Relaxed structures: C2/m Ni3Sn4(100) on P4/nmm ThOS(001)

3 cells of Ni3Sn4(100) on 4 of ThOS(001), with [010] along [100]; the film is strained by +1.7% and −1.8% in the plane and +0.2% along its normal. The learned potential PET-MAD placed the film on the substrate, for up to three pairs of terminations. DFT then relaxed up to 6 Å on each side of the interface, with the rest of the substrate held and the rest of the film rigid, and the same atoms of each slab alone.

The interface (18 Ni, 32 O, 32 S, 24 Sn and 32 Th atoms), relaxed in r2SCAN+rVV10:
138
Lattice="3.9669 0 0 0 15.8676 0 0 0 51.2" pbc="T T F"
S 1.977 0.003 6.799
S 1.977 3.97 6.799
S 1.977 7.937 6.799
S 1.977 11.904 6.799
Th 3.966 1.981 7.929
Th 3.966 5.948 7.929
Th 3.966 9.915 7.929
Th 3.966 13.882 7.929
O 0.002 0 9.259
O 1.986 1.984 9.26
O 0.002 3.967 9.259
O 1.986 5.951 9.26
O 0.002 7.934 9.259
O 1.986 9.918 9.26
O 0.002 11.901 9.259
O 1.986 13.885 9.26
Th 1.984 0.002 10.6
Th 1.984 3.968 10.6
Th 1.984 7.935 10.6
Th 1.984 11.902 10.6
S 0 1.983 11.687
S 0 5.95 11.687
S 0 9.917 11.687
S 0 13.884 11.687
S 1.983 0 13.563
S 1.983 3.967 13.563
S 1.983 7.934 13.563
S 1.983 11.901 13.563
Th 0 1.983 14.65
Th 0 5.95 14.65
Th 0 9.917 14.65
Th 0 13.884 14.65
O 0 0 16.001
O 1.983 1.983 16.001
O 0 3.967 16.001
O 1.983 5.95 16.001
O 0 7.934 16.001
O 1.983 9.917 16.001
O 0 11.901 16.001
O 1.983 13.884 16.001
Th 1.983 0 17.352
Th 1.983 3.967 17.352
Th 1.983 7.934 17.352
Th 1.983 11.901 17.352
S 0 1.983 18.44
S 0 5.95 18.44
S 0 9.917 18.44
S 0 13.884 18.44
S 1.983 0 20.316
S 1.983 3.967 20.316
S 1.983 7.934 20.316
S 1.983 11.901 20.316
Th 0 1.983 21.403
Th 0 5.95 21.403
Th 0 9.917 21.403
Th 0 13.884 21.403
O 0 0 22.754
O 1.983 1.983 22.754
O 0 3.967 22.754
O 1.983 5.95 22.754
O 0 7.934 22.754
O 1.983 9.917 22.754
O 0 11.901 22.754
O 1.983 13.884 22.754
Th 1.983 0 24.105
Th 1.983 3.967 24.105
Th 1.983 7.934 24.105
Th 1.983 11.901 24.105
S 0 1.983 25.193
S 0 5.95 25.193
S 0 9.917 25.193
S 0 13.884 25.193
S 1.983 0 27.069
S 1.983 3.967 27.069
S 1.983 7.934 27.069
S 1.983 11.901 27.069
Th 0 9.921 28.104
Th 0 13.902 28.105
Th 0 1.982 28.155
Th 0 5.936 28.151
O 1.983 9.929 29.447
O 0 0.003 29.462
O 1.983 2.004 29.54
O 1.984 5.935 29.511
O 0 7.918 29.497
O 0 11.942 29.473
O 1.983 13.876 29.472
O 0 3.928 29.6
Th 1.983 7.96 30.813
Th 1.983 11.927 30.772
Th 1.983 15.856 30.828
Th 1.983 3.961 30.901
S 0 9.991 31.775
S 0 6.012 31.945
S 0 13.923 31.996
S 3.966 1.728 32.117
Ni 3.966 15.738 33.481
Ni 3.965 5.061 33.827
Ni 3.965 10.093 33.874
Sn 1.982 3.741 34.535
Sn 1.982 8.788 34.597
Sn 1.982 14.612 34.633
Sn 3.965 12.005 35.426
Sn 3.965 1.385 35.587
Sn 3.965 6.677 35.697
Ni 3.965 4.055 36.209
Ni 3.965 9.323 36.305
Ni 3.965 14.694 36.25
Ni 1.982 13.129 36.839
Ni 1.982 2.501 36.879
Ni 1.982 7.765 37.035
Sn 1.982 10.55 37.437
Sn 1.982 5.161 37.54
Sn 1.982 15.785 37.55
Sn 3.965 2.861 38.635
Sn 3.965 13.411 38.605
Sn 3.965 8.177 38.69
Ni 1.981 1.432 39.513
Ni 1.981 6.721 39.513
Ni 1.981 12.01 39.513
Sn 3.966 0.029 40.38
Sn 3.966 5.318 40.38
Sn 3.966 10.607 40.38
Sn 1.983 2.912 41.557
Sn 1.983 8.201 41.557
Sn 1.983 13.49 41.557
Ni 1.982 0.328 42.019
Ni 1.982 5.617 42.019
Ni 1.982 10.907 42.019
Ni 3.965 4.056 42.723
Ni 3.965 9.345 42.723
Ni 3.965 14.634 42.723
Sn 3.965 1.467 43.534
Sn 3.965 6.756 43.534
Sn 3.965 12.046 43.534
Sn 1.981 4.512 44.459
Sn 1.981 9.801 44.459
Sn 1.981 15.09 44.459

The strained slab of C2/m Ni3Sn4(100) alone (18 Ni and 24 Sn atoms), relaxed in r2SCAN+rVV10:
42
Lattice="3.9669 0 0 0 15.8676 0 0 0 24" pbc="T T F"
Ni 3.964 4.924 6.732
Ni 3.965 10.214 6.732
Ni 0 15.503 6.732
Sn 1.981 3.601 7.33
Sn 1.981 8.892 7.33
Sn 1.983 14.18 7.331
Sn 3.965 1.427 8.377
Sn 3.966 6.716 8.377
Sn 0 12.005 8.378
Ni 3.966 4.064 9.141
Ni 3.966 9.354 9.141
Ni 3.966 14.642 9.141
Ni 1.982 2.519 9.748
Ni 1.982 7.809 9.748
Ni 1.983 13.098 9.749
Sn 1.982 5.23 10.304
Sn 1.982 10.518 10.304
Sn 1.982 15.808 10.304
Sn 3.966 2.867 11.472
Sn 3.966 8.156 11.472
Sn 0 13.445 11.473
Ni 1.983 1.447 12.316
Ni 1.983 6.737 12.316
Ni 1.983 12.026 12.316
Sn 0.001 0.044 13.184
Sn 0.001 5.333 13.184
Sn 0.001 10.623 13.184
Sn 1.985 2.927 14.36
Sn 1.985 8.216 14.36
Sn 1.985 13.506 14.36
Ni 1.984 0.344 14.823
Ni 1.984 5.633 14.823
Ni 1.984 10.922 14.823
Ni 0 4.071 15.527
Ni 0 9.361 15.527
Ni 0 14.65 15.527
Sn 0.001 1.483 16.338
Sn 0.001 6.772 16.338
Sn 0.001 12.061 16.338
Sn 1.983 4.527 17.262
Sn 1.983 9.817 17.262
Sn 1.983 15.106 17.262

The interface (18 Ni, 32 O, 32 S, 24 Sn and 32 Th atoms), relaxed in r2SCAN+rVV10:
138
Lattice="3.9669 0 0 0 15.8676 0 0 0 51.2" pbc="T T F"
S 1.977 0.003 6.882
S 1.977 3.97 6.882
S 1.977 7.937 6.882
S 1.977 11.904 6.882
Th 3.966 1.981 8.012
Th 3.966 5.948 8.012
Th 3.966 9.915 8.012
Th 3.966 13.882 8.012
O 0.002 0 9.342
O 1.986 1.984 9.343
O 0.002 3.967 9.342
O 1.986 5.951 9.343
O 0.002 7.934 9.342
O 1.986 9.918 9.343
O 0.002 11.901 9.342
O 1.986 13.885 9.343
Th 1.984 0.002 10.683
Th 1.984 3.968 10.683
Th 1.984 7.935 10.683
Th 1.984 11.902 10.683
S 0 1.983 11.77
S 0 5.95 11.77
S 0 9.917 11.77
S 0 13.884 11.77
S 1.983 0 13.646
S 1.983 3.967 13.646
S 1.983 7.934 13.646
S 1.983 11.901 13.646
Th 0 1.983 14.733
Th 0 5.95 14.733
Th 0 9.917 14.733
Th 0 13.884 14.733
O 0 0 16.084
O 1.983 1.983 16.084
O 0 3.967 16.084
O 1.983 5.95 16.084
O 0 7.934 16.084
O 1.983 9.917 16.084
O 0 11.901 16.084
O 1.983 13.884 16.084
Th 1.983 0 17.435
Th 1.983 3.967 17.435
Th 1.983 7.934 17.435
Th 1.983 11.901 17.435
S 0 1.983 18.523
S 0 5.95 18.523
S 0 9.917 18.523
S 0 13.884 18.523
S 1.983 0 20.399
S 1.983 3.967 20.399
S 1.983 7.934 20.399
S 1.983 11.901 20.399
Th 0 1.983 21.486
Th 0 5.95 21.486
Th 0 9.917 21.486
Th 0 13.884 21.486
O 0 0 22.837
O 1.983 1.983 22.837
O 0 3.967 22.837
O 1.983 5.95 22.837
O 0 7.934 22.837
O 1.983 9.917 22.837
O 0 11.901 22.837
O 1.983 13.884 22.837
Th 1.983 0 24.188
Th 1.983 3.967 24.188
Th 1.983 7.934 24.188
Th 1.983 11.901 24.188
S 0 1.983 25.276
S 0 5.95 25.276
S 0 9.917 25.276
S 0 13.884 25.276
S 1.983 0 27.152
S 1.983 3.967 27.152
S 1.983 7.934 27.152
S 1.983 11.901 27.152
Th 0.002 1.972 28.215
Th 0.002 5.939 28.233
Th 0.001 9.913 28.213
Th 3.966 13.864 28.201
O 0.001 0.019 29.525
O 0 11.877 29.539
O 1.981 13.866 29.523
O 1.987 1.971 29.619
O 1.987 5.923 29.627
O 0.003 7.891 29.6
O 1.985 9.904 29.557
O 0.004 3.947 29.652
Th 1.987 3.952 30.945
Th 1.986 7.939 30.908
Th 1.983 11.866 30.894
Th 1.986 15.811 30.862
S 3.96 13.914 31.918
S 0.007 9.99 32.066
S 0.013 1.693 32.215
S 0.016 5.873 32.307
Sn 2.02 3.027 34.096
Sn 2.03 8.108 34.087
Sn 2.054 13.168 34.203
Ni 0.04 1.436 34.54
Ni 0.046 6.567 34.615
Ni 0.067 11.756 34.928
Sn 2.029 15.793 35.407
Sn 2.034 5.328 35.741
Sn 2.045 10.368 35.74
Sn 0.048 2.816 36.674
Sn 0.054 8.009 36.738
Sn 0.053 13.401 36.774
Ni 0.049 0.178 37.12
Ni 0.051 5.411 37.374
Ni 0.058 10.683 37.37
Ni 2.036 14.553 38.049
Ni 2.035 3.903 38.093
Ni 2.039 9.157 38.117
Sn 2.034 1.28 38.523
Sn 2.036 6.549 38.643
Sn 2.04 11.856 38.61
Sn 0.053 4.239 39.797
Sn 0.053 9.528 39.797
Sn 0.053 14.817 39.797
Ni 2.037 2.815 40.602
Ni 2.037 8.105 40.602
Ni 2.037 13.394 40.602
Sn 0.054 1.397 41.431
Sn 0.054 6.686 41.431
Sn 0.054 11.975 41.431
Sn 2.039 4.219 42.754
Sn 2.039 9.508 42.754
Sn 2.039 14.798 42.754
Ni 2.037 1.62 43.069
Ni 2.037 6.909 43.069
Ni 2.037 12.199 43.069
Ni 0.056 0.116 43.729
Ni 0.056 5.406 43.729
Ni 0.056 10.695 43.729
Sn 0.055 2.657 44.53
Sn 0.055 7.947 44.53
Sn 0.055 13.236 44.53

The strained slab of C2/m Ni3Sn4(100) alone (18 Ni and 24 Sn atoms), relaxed in r2SCAN+rVV10:
42
Lattice="3.9669 0 0 0 15.8676 0 0 0 24" pbc="T T F"
Sn 2.056 2.402 6.721
Sn 2.056 7.691 6.721
Sn 2.056 12.98 6.721
Ni 0.073 1.115 7.629
Ni 0.073 6.404 7.629
Ni 0.073 11.694 7.629
Sn 2.057 4.877 8.304
Sn 2.057 10.167 8.304
Sn 2.057 15.456 8.304
Sn 0.074 2.639 9.538
Sn 0.074 7.928 9.538
Sn 0.074 13.217 9.538
Ni 0.073 5.258 10.011
Ni 0.073 10.547 10.011
Ni 0.073 15.837 10.011
Ni 2.057 3.773 10.848
Ni 2.057 9.062 10.848
Ni 2.057 14.351 10.848
Sn 2.057 1.101 11.333
Sn 2.057 6.391 11.333
Sn 2.057 11.68 11.333
Sn 0.074 4.075 12.538
Sn 0.074 9.365 12.538
Sn 0.074 14.654 12.538
Ni 2.058 2.652 13.342
Ni 2.058 7.941 13.342
Ni 2.058 13.23 13.342
Sn 0.075 1.233 14.172
Sn 0.075 6.522 14.172
Sn 0.075 11.812 14.172
Sn 2.06 4.056 15.495
Sn 2.06 9.345 15.495
Sn 2.06 14.634 15.495
Ni 2.058 1.457 15.809
Ni 2.058 6.746 15.809
Ni 2.058 12.035 15.809
Ni 0.076 5.242 16.47
Ni 0.076 10.531 16.47
Ni 0.076 15.82 16.47
Sn 0.076 2.494 17.27
Sn 0.076 7.783 17.27
Sn 0.076 13.072 17.27

The interface (18 Ni, 32 O, 32 S, 24 Sn and 32 Th atoms), relaxed in r2SCAN+rVV10:
138
Lattice="3.9669 0 0 0 15.8676 0 0 0 51.2" pbc="T T F"
S 1.977 0.003 6.753
S 1.977 3.97 6.753
S 1.977 7.937 6.753
S 1.977 11.904 6.753
Th 3.966 1.981 7.883
Th 3.966 5.948 7.883
Th 3.966 9.915 7.883
Th 3.966 13.882 7.883
O 0.002 0 9.213
O 1.986 1.984 9.214
O 0.002 3.967 9.213
O 1.986 5.951 9.214
O 0.002 7.934 9.213
O 1.986 9.918 9.214
O 0.002 11.901 9.213
O 1.986 13.885 9.214
Th 1.984 0.002 10.554
Th 1.984 3.968 10.554
Th 1.984 7.935 10.554
Th 1.984 11.902 10.554
S 0 1.983 11.641
S 0 5.95 11.641
S 0 9.917 11.641
S 0 13.884 11.641
S 1.983 0 13.517
S 1.983 3.967 13.517
S 1.983 7.934 13.517
S 1.983 11.901 13.517
Th 0 1.983 14.604
Th 0 5.95 14.604
Th 0 9.917 14.604
Th 0 13.884 14.604
O 0 0 15.955
O 1.983 1.983 15.955
O 0 3.967 15.955
O 1.983 5.95 15.955
O 0 7.934 15.955
O 1.983 9.917 15.955
O 0 11.901 15.955
O 1.983 13.884 15.955
Th 1.983 0 17.306
Th 1.983 3.967 17.306
Th 1.983 7.934 17.306
Th 1.983 11.901 17.306
S 0 1.983 18.394
S 0 5.95 18.394
S 0 9.917 18.394
S 0 13.884 18.394
S 1.983 0 20.27
S 1.983 3.967 20.27
S 1.983 7.934 20.27
S 1.983 11.901 20.27
Th 0 1.983 21.357
Th 0 5.95 21.357
Th 0 9.917 21.357
Th 0 13.884 21.357
O 0 0 22.708
O 1.983 1.983 22.708
O 0 3.967 22.708
O 1.983 5.95 22.708
O 0 7.934 22.708
O 1.983 9.917 22.708
O 0 11.901 22.708
O 1.983 13.884 22.708
Th 1.983 0 24.059
Th 1.983 3.967 24.059
Th 1.983 7.934 24.059
Th 1.983 11.901 24.059
S 0 1.983 25.147
S 0 5.95 25.147
S 0 9.917 25.147
S 0 13.884 25.147
S 1.983 0 27.023
S 1.983 3.967 27.023
S 1.983 7.934 27.023
S 1.983 11.901 27.023
Th 0.001 2.01 28.04
Th 0.002 13.863 28.024
Th 0.009 5.96 28.117
Th 0.008 9.895 28.096
O 0.001 0.002 29.396
O 1.988 1.984 29.422
O 0.005 3.987 29.427
O 0.005 11.876 29.382
O 1.992 13.888 29.398
O 2.004 5.971 29.523
O 2.004 9.881 29.5
O 0.022 7.926 29.626
Th 1.981 11.891 30.735
Th 1.975 15.861 30.654
Th 1.983 3.973 30.793
Th 1.989 7.936 30.91
S 3.955 1.896 31.82
S 3.966 13.921 31.773
S 0.03 5.614 32.123
S 0.029 10.267 32.056
Sn 0.557 8.021 33.931
Sn 0.521 2.579 34.247
Sn 0.527 13.316 34.222
Ni 0.496 5.155 34.347
Ni 0.486 10.707 34.283
Ni 0.545 15.798 34.867
Ni 2.49 3.702 35.427
Ni 2.555 8.959 35.357
Ni 2.513 14.257 35.524
Sn 2.507 6.331 35.608
Sn 2.493 11.554 35.704
Sn 2.523 1.028 35.86
Sn 0.554 9.229 36.949
Sn 0.503 4.071 37.047
Sn 0.523 14.529 37.193
Ni 2.492 2.572 37.847
Ni 2.524 7.81 37.803
Ni 2.499 13.036 37.855
Sn 0.521 1.144 38.702
Sn 0.539 6.428 38.68
Sn 0.523 11.621 38.682
Sn 2.513 4.05 39.862
Sn 2.513 9.339 39.862
Sn 2.513 14.629 39.862
Ni 2.511 1.409 40.398
Ni 2.511 6.698 40.398
Ni 2.511 11.987 40.398
Ni 0.53 5.186 41.144
Ni 0.53 10.475 41.144
Ni 0.53 15.765 41.144
Sn 0.528 2.533 41.7
Sn 0.528 7.822 41.7
Sn 0.528 13.111 41.7
Sn 2.514 0.299 42.927
Sn 2.514 5.588 42.927
Sn 2.514 10.878 42.927
Ni 0.528 4.094 43.564
Ni 0.528 9.384 43.564
Ni 0.528 14.673 43.564
Sn 2.512 2.843 44.487
Sn 2.512 8.132 44.487
Sn 2.512 13.421 44.487

The strained slab of C2/m Ni3Sn4(100) alone (18 Ni and 24 Sn atoms), relaxed in r2SCAN+rVV10:
42
Lattice="3.9669 0 0 0 15.8676 0 0 0 24" pbc="T T F"
Sn 0.558 2.625 6.821
Sn 0.558 7.914 6.821
Sn 0.558 13.205 6.82
Ni 0.557 5.166 7.498
Ni 0.557 10.455 7.498
Ni 0.557 15.745 7.497
Ni 2.541 3.66 8.18
Ni 2.541 8.949 8.18
Ni 2.541 14.238 8.18
Sn 2.541 1.035 8.514
Sn 2.541 6.324 8.514
Sn 2.541 11.614 8.513
Sn 0.558 3.946 9.838
Sn 0.558 9.235 9.838
Sn 0.557 14.524 9.837
Ni 2.541 2.504 10.639
Ni 2.541 7.793 10.639
Ni 2.541 13.082 10.639
Sn 0.558 1.072 11.467
Sn 0.558 6.362 11.467
Sn 0.558 11.651 11.467
Sn 2.542 4.031 12.648
Sn 2.542 9.32 12.648
Sn 2.542 14.61 12.648
Ni 2.541 1.39 13.184
Ni 2.541 6.679 13.184
Ni 2.541 11.968 13.184
Ni 0.559 5.167 13.93
Ni 0.559 10.457 13.93
Ni 0.559 15.746 13.93
Sn 0.558 2.514 14.486
Sn 0.558 7.803 14.486
Sn 0.558 13.092 14.486
Sn 2.543 0.28 15.713
Sn 2.543 5.569 15.713
Sn 2.543 10.859 15.713
Ni 0.558 4.075 16.35
Ni 0.558 9.365 16.35
Ni 0.558 14.654 16.35
Sn 2.541 2.824 17.273
Sn 2.541 8.113 17.273
Sn 2.541 13.402 17.273
